Relaxed structures: amorphous Al49La29Hf13Si9 oxynitride with 25% N

A learned potential made each cell by melting and quenching, and DFT then relaxed it at 0 K.

A cell of the glass, with its volume free (Al21Hf5La12N15O45Si4), relaxed in r2SCAN+rVV10:
102
Lattice="11.1326 0 0 0 11.1326 0 0 0 11.1326" pbc="T T T"
O 2.857 4.352 0.132
O 8.122 8.065 0.144
Al 8.78 9.66 0.198
Al 10.237 4.258 0.407
O 8.496 4.754 0.437
O 1.437 9.107 0.356
Al 5.906 0.918 0.826
O 7.405 1.887 0.835
N 0.316 0.173 0.917
N 4.498 2.121 1.257
La 6.304 7.547 1.495
N 3.716 8.344 1.562
La 9.482 1.348 1.725
Al 1.353 10.173 1.939
O 8.833 10.224 1.86
N 5.966 10.491 1.852
O 1.7 2.483 2.113
N 10.341 3.947 2.234
Al 8.62 4.636 2.235
La 11.084 6.771 2.186
O 2.904 11.002 2.199
Al 4.322 9.925 2.285
Al 3.179 1.59 2.42
O 8.881 6.309 2.744
La 5.026 3.959 3.12
O 4.921 6.345 3.124
Al 0.561 3.213 3.247
N 1.782 6.049 3.29
Hf 2.795 7.766 3.342
N 1.04 8.984 3.284
N 7.377 4.162 3.449
O 10.804 1.763 3.839
La 7.376 10.211 3.773
O 7.054 7.79 3.897
O 3.659 1.961 4.042
O 4.395 9.314 4.012
Hf 8.357 6.315 4.705
Al 10.999 9.267 4.664
O 9.85 10.658 4.741
O 1.407 3.661 4.769
N 8.264 1.639 4.865
Si 7.846 3.346 4.858
Hf 5.313 7.161 4.914
O 9.927 7.793 4.861
Si 9.91 1.158 5.04
Al 2.342 5.438 4.968
N 3.972 4.468 5.24
Al 2.964 2.898 5.318
O 3.289 7.23 5.308
O 5.793 0.277 5.449
Al 4.71 10.061 5.614
O 6.368 3.061 5.725
N 8.853 4.414 5.722
O 6.004 8.866 5.969
N 6.513 6.032 6.069
Al 6.903 1.358 6.237
O 1.374 5.762 6.409
O 0.318 9.2 6.387
O 10.509 1.543 6.508
Al 5.386 4.473 6.5
O 8.784 6.758 6.779
Al 10.136 7.972 6.757
O 3.46 9.976 6.793
O 2.739 2.392 6.992
La 11.05 4.075 7.003
Al 8.027 5.144 7.344
Hf 7.091 7.971 7.395
La 2.179 7.711 7.485
O 8.824 9.081 7.457
N 7.467 0.974 7.93
O 4.161 4.792 7.944
O 6.579 4.244 8.002
O 4.987 7.469 8.027
O 11.063 7.308 8.118
La 10.06 10.943 8.062
Al 2.988 3.547 8.294
La 3.325 0.26 8.526
O 9.256 4.571 8.547
O 7.324 6.507 8.819
O 6.402 9.564 8.791
O 1.486 4.193 8.955
Hf 5.49 5.712 9.207
Si 6.948 11.115 9.185
N 1.076 0.033 9.374
Al 5.077 8.567 9.39
O 3.544 2.448 9.572
La 9.585 6.814 9.785
O 3.63 9.384 9.82
La 7.735 3.038 9.894
O 2.537 6.903 9.936
O 5.755 0.617 10.123
O 8.267 10.899 10.146
O 10.289 9.387 10.35
Al 1.752 5.379 10.355
O 5.635 4.282 10.625
O 5.307 7.281 10.565
Si 0.504 10.275 10.702
O 10.158 2.66 10.757
La 1.311 2.167 10.91
Al 4.225 3.294 11.021
Al 2.956 8.244 11.042
N 0.119 5.672 11.091

A cell of the glass, with its volume free (Al20Hf6La13N15O45Si3), relaxed in r2SCAN+rVV10:
102
Lattice="11.1317 0 0 0 11.1317 0 0 0 11.1317" pbc="T T T"
O 0.597 4.383 0.195
La 2.24 10.244 0.214
O 4.344 8.467 0.416
N 6.663 3.22 0.544
La 9.086 6.983 0.619
N 10.947 10.692 0.725
La 10.859 2.163 0.947
N 3.4 5.458 0.932
Al 3.121 7.29 0.963
Si 8.061 3.892 1.196
La 5.78 9.936 1.435
O 7.843 8.618 1.624
O 3.651 2.568 1.66
Hf 1.294 5.147 1.885
O 7.653 5.35 1.912
O 9.018 3.068 2.212
N 10.745 6.35 2.315
O 3.513 10.566 2.347
La 5.328 4.327 2.487
N 2.274 7.142 2.603
Al 10.68 10.58 2.56
O 0.832 3.47 2.875
O 5.949 0.77 3.022
O 10.839 1.149 3.069
Hf 3.96 1.339 3.237
Al 0.563 7.655 3.249
Al 8.106 8.94 3.327
O 0.745 9.452 3.269
O 9.083 10.373 3.299
O 2.112 0.928 3.897
La 9.072 5.338 3.938
O 6.444 9.333 3.894
Si 3.252 6.757 3.954
La 8.804 1.616 4.237
Al 0.877 2.127 4.167
O 7.183 3.652 4.185
N 4.57 5.72 4.265
O 8.32 7.509 4.313
Hf 2.553 10.075 4.347
O 4.366 3.013 4.378
Al 5.961 10.903 4.498
O 2.115 5.596 4.598
N 3.527 8.232 4.72
O 0.039 7.28 4.93
Al 3.343 4.315 5.104
N 4.293 11.11 5.12
O 1.913 3.236 5.335
La 6.127 7.478 5.487
O 7.115 0.468 5.622
N 10.9 1.744 5.706
Al 0.884 6.031 5.794
La 6.228 2.936 6.141
O 10.062 9.982 6.115
N 10.806 4.81 6.409
O 8.169 5.745 6.374
Al 2.918 8.247 6.419
Al 0.607 3.166 6.5
N 2.173 9.914 6.455
N 8.589 3.024 6.576
La 9.607 7.991 6.75
Al 10.434 0.358 6.839
Si 9.178 4.572 6.934
O 2.018 6.807 6.903
O 3.756 4.604 6.968
N 7.379 8.732 7.149
Al 7.344 10.567 7.09
Hf 3.938 11.122 7.2
O 4.167 1.917 7.377
O 4.318 7.71 7.404
O 8.707 0.392 7.806
Al 3.465 6.182 7.906
O 5.727 10.698 7.882
O 1.609 2.891 7.983
Al 3.317 3.228 8.046
Al 1.344 10.017 8.114
N 0.201 0.282 8.47
Hf 8.777 2.321 8.54
O 9.098 4.565 8.603
O 0.475 8.579 8.67
N 6.788 2.595 8.823
O 2.906 10.362 8.953
Al 0.901 1.786 9.168
O 2.237 5.926 9.236
O 4.724 5.88 9.24
La 5.855 8.564 9.209
O 10.659 2.858 9.521
Al 1.004 7.194 9.648
La 6.817 4.911 9.695
O 3.656 3.449 9.803
O 10.62 6.367 9.871
Al 10.45 4.608 10.01
O 7.448 7.11 10.022
La 9.433 10.364 10.146
Al 3.44 5.157 10.319
O 8.709 1.377 10.515
Hf 6.595 1.473 10.499
O 6.954 10.462 10.545
O 1.862 1.574 10.663
O 4.672 0.886 10.931
Al 3.493 2.176 11.086
O 9.014 4.475 11.11
O 1.757 7.897 11.075

A cell of the glass, with its volume free (Al21Hf5La12N15O45Si4), relaxed in r2SCAN+rVV10:
102
Lattice="11.0791 0 0 0 11.0791 0 0 0 11.0791" pbc="T T T"
N 5.511 6.148 0.07
O 8.823 10.907 0.141
Al 1.393 0.377 0.299
O 8.173 4.445 0.268
Al 4.286 4.532 0.253
Al 4.194 7.394 0.482
O 2.351 9.962 0.566
O 6.049 0.265 0.78
N 7.561 8.463 0.765
O 5.29 3.238 0.896
Si 9.332 5.478 0.857
Al 7.423 10.301 1.021
O 10.759 4.708 1.133
N 2.821 5.075 1.183
O 0.808 1.063 1.828
La 9.169 2.087 1.988
O 1.126 7.485 1.967
Al 2.264 9.023 2.062
N 3.733 7.77 2.246
La 1.419 3.461 2.346
La 6.431 4.798 2.256
N 8.681 6.018 2.327
Al 8.013 7.755 2.418
Al 2.526 6.344 2.469
O 7.743 10.847 2.679
La 5.522 0.794 3.037
O 7.316 2.862 3.104
O 9.412 8.786 3.093
O 3.481 2.021 3.151
Al 0.025 8.196 3.275
Al 0.711 0.282 3.437
N 6.513 7.529 3.474
Si 4.904 8.117 3.531
N 1.231 9.622 3.472
O 10.262 3.742 3.724
O 10.087 0.594 3.783
Al 9.514 5.354 3.843
O 4.668 9.705 3.818
Al 8.913 10.356 3.862
N 2.138 5.431 3.978
O 10.68 6.702 4.213
O 1.39 1.626 4.503
N 5.591 4.992 4.629
Si 3.008 1.914 4.692
O 4.224 7.369 4.878
Al 6.687 6.436 4.982
O 6.487 0.997 5.061
O 8.302 5.503 5.174
Al 0.924 6.107 5.186
Hf 3.708 5.259 5.268
O 3.472 3.238 5.477
O 3.628 0.681 5.566
La 6.752 3.196 5.638
O 8.628 10.191 5.567
La 10.619 2.372 6.017
O 1.467 7.58 6.045
La 3.379 9.305 5.971
O 0.402 4.83 6.326
O 8.483 2.028 6.555
O 6.645 7.004 6.64
O 0.283 10.742 6.693
Hf 7.21 0.281 6.802
O 5.957 9.825 6.821
Al 9.747 10.012 6.911
O 3.08 5.412 7.21
Al 3.999 1.097 7.281
O 10.002 8.331 7.395
Al 0.658 7.993 7.544
O 5.672 1.553 7.623
La 8.811 6.127 7.581
Al 6.189 8.363 7.695
O 2.607 2.055 7.836
Al 1.4 5.119 7.783
O 4.401 8.06 7.971
N 3.42 10.75 8.246
N 8.668 10.637 8.268
Hf 1.273 0.264 8.361
N 10.908 1.829 8.353
O 6.991 4.607 8.393
O 0.479 6.506 8.408
La 5.029 5.786 8.601
O 1.448 9.113 8.599
O 9.537 4.333 8.935
N 7.191 7.708 9.138
Al 2.559 2.915 9.371
N 1.323 4.194 9.353
Al 10.857 3.285 9.482
Hf 3.448 9.12 9.479
Hf 9.389 0.991 9.589
O 4.087 3.785 9.712
Al 7.996 3.867 9.653
O 7.669 2.148 9.78
La 9.301 8.852 9.997
O 0.208 10.923 10.123
La 5.404 1.597 10.214
O 2.939 7.256 10.311
O 2.385 1.578 10.524
La 1 6.163 10.736
Si 6.439 7.786 10.69
N 5.066 8.798 10.686
O 10.208 2.427 10.914
O 9.694 6.668 10.867

A cell of the glass, with its volume free (Al20Hf6La11N15O44Si4), relaxed in r2SCAN+rVV10:
100
Lattice="10.9917 0 0 0 10.9917 0 0 0 10.9917" pbc="T T T"
N 1.937 0.482 0.086
N 10.605 2.183 0.204
La 1.161 9.374 0.235
N 5.315 10.781 0.217
Al 2.238 4.528 0.265
Al 4.855 8.966 0.38
Al 5.15 4.638 0.491
N 8.352 0.553 0.604
Hf 3.798 1.344 0.678
O 10.049 6.828 0.81
O 3.266 8.253 0.775
O 8.059 8.833 0.82
Al 1.031 1.675 1.184
N 5.21 2.936 1.167
O 1.899 6.099 1.291
Hf 7.047 2.045 1.383
N 2.286 3.113 1.414
O 4.522 5.919 1.607
Si 3.259 6.943 1.759
O 5.482 8.585 1.976
O 10.882 4.506 2.131
Al 0.191 6.222 2.056
O 0.439 9.487 2.404
O 8.178 3.2 2.458
O 3.53 0.801 2.58
La 6.983 7.167 2.625
La 9.173 10.626 2.808
O 6.811 0.873 2.899
O 0.55 1.705 2.932
Al 1.115 3.461 2.89
O 2.985 7.417 3.292
La 4.296 3.366 3.43
La 5.081 10.416 3.484
N 0.13 6.754 3.771
O 7.602 9.226 3.855
Hf 0.876 8.626 4.089
Al 8.208 2.754 4.186
O 5.229 5.583 4.241
N 2.091 3.737 4.402
Al 4.063 6.866 4.629
O 8.974 1.181 4.683
O 8.091 6.727 4.657
O 10.155 9.344 4.735
O 5.079 8.283 4.842
O 6.574 2.84 4.931
La 1.851 1.246 5.019
O 4.195 1.592 4.974
O 8.962 4.126 4.971
Hf 10.001 5.796 5.138
O 2.244 9.766 5.099
Hf 8.438 8.64 5.576
Al 5.693 1.602 5.873
Al 2.095 4.785 5.909
O 3.074 6.292 5.944
La 6.709 5.014 6.039
O 5.904 10.814 6.03
Si 9.394 0.92 6.272
Al 5.42 9.106 6.33
O 0.422 5.186 6.43
O 10.963 1.179 6.494
O 9.479 7.195 6.625
O 9.001 10.355 6.815
Al 2.434 9.631 6.878
O 6.848 8.263 7.013
O 8.374 1.894 7.071
O 1.08 8.515 7.279
O 5.345 2.309 7.444
O 2.46 0.301 7.476
N 4.067 9.074 7.504
N 2.425 4.046 7.634
N 8.202 4.808 8.043
Al 9.111 6.375 8.133
Al 8.807 3.121 8.206
Al 0.707 4.693 8.236
N 5.424 5.307 8.17
O 10.52 3.381 8.416
La 3.635 6.947 8.423
Hf 4.196 3.639 8.499
La 4.898 0.161 8.587
O 10.826 6.322 8.635
Si 0.432 7.902 8.648
Al 9.096 10.127 8.618
La 1.187 1.657 8.881
Al 6.806 8.347 8.862
O 9.914 0.57 9.211
N 7.357 10.041 9.179
Al 6.925 5.478 9.251
N 7.99 7.055 9.426
N 10.21 8.817 9.438
O 3.741 2.001 9.631
O 1.73 7.735 9.618
O 8.317 2.593 9.902
O 5.346 8.11 9.893
O 1.024 4.554 10.049
O 3.774 4.749 10.341
Si 9.329 1.386 10.509
Al 9.079 7.878 10.69
La 9.784 4.343 10.988
O 6.764 5.028 10.953
Al 7.206 10.266 10.981

A cell of the glass, with its volume free (Al20Hf5La13N15O45Si4), relaxed in r2SCAN+rVV10:
102
Lattice="11.0437 0 0 0 11.0437 0 0 0 11.0437" pbc="T T T"
O 10.288 8.964 0.16
O 10.887 0.43 0.278
O 11.004 5.931 0.258
O 0.881 3.228 0.507
N 6.642 7.909 0.612
Al 2.216 2.055 0.746
N 9.07 2.577 0.883
O 2.001 9.752 0.943
O 3.904 2.651 1.013
O 6.44 0.387 1.142
Al 0.35 9.976 1.196
O 7.128 4.235 1.302
O 3.626 7.755 1.303
La 5.143 5.638 1.391
Hf 5.911 2.291 1.496
O 2.698 5.255 1.681
Hf 0.511 4.988 2.043
Si 8.491 3.604 2.056
O 1.877 1.433 2.308
Al 2.604 6.87 2.435
Al 7.182 7.983 2.405
La 4.712 10.011 2.357
O 0.875 6.993 2.548
La 8.632 0.354 2.588
N 9.565 4.72 2.724
O 7.589 2.488 2.937
O 10.874 10.16 2.852
O 8.697 7.311 2.957
O 5.011 1.225 3.128
O 7.049 9.611 3.124
O 5.776 7.179 3.236
N 5.396 4.033 3.461
La 3.224 3.178 3.566
O 1.309 4.424 3.829
Si 9.138 5.99 3.801
O 2.616 10.09 3.819
Hf 1.048 0.566 3.893
O 10.394 1.584 4.091
O 3.125 7.009 4.141
La 0.711 8.442 4.475
Hf 6.236 2.082 4.589
Al 4.801 7.429 4.73
Al 6.241 5.055 4.763
O 7.961 5.449 4.768
O 10.39 6.43 4.814
N 7.873 0.865 4.968
O 2.42 1.472 5.085
Al 9.439 1.594 5.542
N 4.825 9.101 5.453
Hf 3.651 10.764 5.529
O 0.542 10.503 5.616
N 5.022 1.181 5.929
O 6.488 3.633 5.903
La 1.952 5.486 5.912
La 7.105 9.848 5.861
N 5.508 6.28 5.995
O 3.294 3.687 6.286
O 9.574 3.267 6.375
O 8.154 7.833 6.518
O 1.037 7.778 6.819
Al 3.034 1.988 6.863
Al 7.901 3.588 6.907
O 9.91 0.817 7.116
La 9.823 6.389 7.099
Al 0.816 0.177 7.231
Al 6.879 6.812 7.159
O 1.235 1.992 7.38
N 2.833 10.995 7.37
Al 5.827 1.265 7.607
Al 10.907 3.047 7.701
O 7.71 5.187 7.698
O 0.475 4.705 7.762
O 3.175 6.124 7.848
La 4.855 4.651 7.918
O 6.069 10.597 7.908
N 7.496 2.135 7.996
La 4.188 8.397 7.952
O 4.4 2.157 8.295
Si 8.934 1.251 8.489
Al 0.94 8.413 8.495
N 6.327 7.659 8.736
N 0.778 10.227 8.856
O 10.623 7.45 9.016
N 9.99 2.489 9.206
Al 2.655 10.904 9.252
N 8.72 10.912 9.405
La 1.719 5.395 9.738
O 2.168 7.799 9.677
O 3.55 4.144 9.834
N 4.013 9.817 9.978
Al 10.323 10.358 9.955
Al 4.151 2.518 10.086
La 7.886 3.87 10.095
La 6.559 10.087 10.117
O 2.688 1.378 10.223
O 6.055 5.527 10.247
O 8.473 6.485 10.247
Si 6.874 6.982 10.225
O 5.896 2.507 10.501
Al 10.024 7.235 10.664
Al 10.516 2.185 10.973
Al 2.959 8.721 10.987

A cell of the glass, with its volume free (Al21Hf5La12N15O45Si4), relaxed in r2SCAN+rVV10:
102
Lattice="11.0231 0 0 0 11.0231 0 0 0 11.0231" pbc="T T T"
N 5.054 0.961 0.348
O 3.07 5.52 0.417
La 5.424 6.115 0.401
N 2.576 2.525 0.464
O 6.256 8.702 0.59
Si 6.085 2.278 0.776
La 8.579 8.345 0.91
O 5.39 3.707 1.308
Si 0.603 7.753 1.268
O 10.89 9.226 1.43
O 10.387 6.676 1.453
O 2.974 9.696 1.511
O 9.224 3.721 1.556
Al 10.318 10.873 1.618
La 2.568 0.911 2.208
O 6.736 1.736 2.192
La 5.974 10.467 2.168
La 2.002 4.753 2.264
N 8.631 10.55 2.276
O 6.432 5.839 2.533
N 1.678 7.377 2.553
N 0.235 1.056 2.653
Al 5.676 4.256 2.98
La 8.743 1.936 3.227
O 4.939 8.216 3.154
La 8.881 5.617 3.262
O 3.998 4.673 3.354
N 8.054 7.891 3.355
Hf 3.051 8.793 3.424
Al 6.322 7.265 3.631
O 4.095 10.834 3.762
Al 8.497 9.647 3.898
O 6.965 3.784 4.112
Al 1.053 6.936 4.266
O 1.519 9.962 4.313
N 1.15 5.128 4.413
O 6.92 10.272 4.461
O 4.948 2.211 4.649
Hf 0.527 0.761 4.785
O 2.458 1.494 4.758
Si 4.007 0.933 5.02
O 10.56 2.529 5.02
O 5.919 6.394 5.125
O 9.555 10.754 5.072
N 2.566 7.668 5.183
O 10.803 7.805 5.231
Al 6.372 2.799 5.474
Al 11.009 4.206 5.458
La 3.536 5.409 5.473
N 9.46 5.236 5.664
O 7.815 1.848 5.82
Al 6.125 10.173 5.961
Hf 1.32 8.951 6.16
N 4.643 0.211 6.398
Al 8.685 0.465 6.457
O 8.095 8.061 6.635
O 5.329 8.746 6.674
O 0.871 10.955 6.662
Hf 9.71 6.91 6.756
Hf 6.205 6.92 7.015
O 6.004 3.393 7.115
O 3.064 3.774 7.173
O 0.27 3.961 7.18
O 7.443 10.425 7.173
O 4.431 6.242 7.506
Al 4.219 9.884 7.55
La 8.896 3.575 7.56
O 0.605 7.538 7.706
O 2.546 9.479 7.816
O 7.833 5.717 7.937
O 9.254 1.1 8.044
Al 1.601 3.257 8.029
Al 4.554 3.559 8.111
Al 7.956 8.968 8.294
Al 1.439 10.963 8.437
O 1.212 1.689 8.733
O 4.175 2.036 8.935
La 6.451 1.081 9.008
La 2.634 6.47 9.027
N 9.314 7.632 9.038
N 6.667 7.748 9.024
O 10.986 10.009 8.954
O 5.118 10.173 9.029
Al 11.015 8.253 9.268
Al 9.648 0.05 9.439
Si 7.959 6.593 9.367
O 1.743 4.262 9.503
O 4.509 4.589 9.561
O 9.618 3.876 9.721
O 8.188 10.136 9.658
Al 5.562 8.82 10.013
O 2.48 10.811 10.068
O 3.955 8.095 10.275
Al 3.532 1.251 10.371
N 7.194 2.67 10.569
Al 3.18 3.971 10.565
N 1.215 7.94 10.645
N 7.759 5.825 10.835
La 0.141 2.697 10.886
Al 2.644 9.189 10.872
O 10.199 0.615 10.995
Al 8.354 4.059 10.992
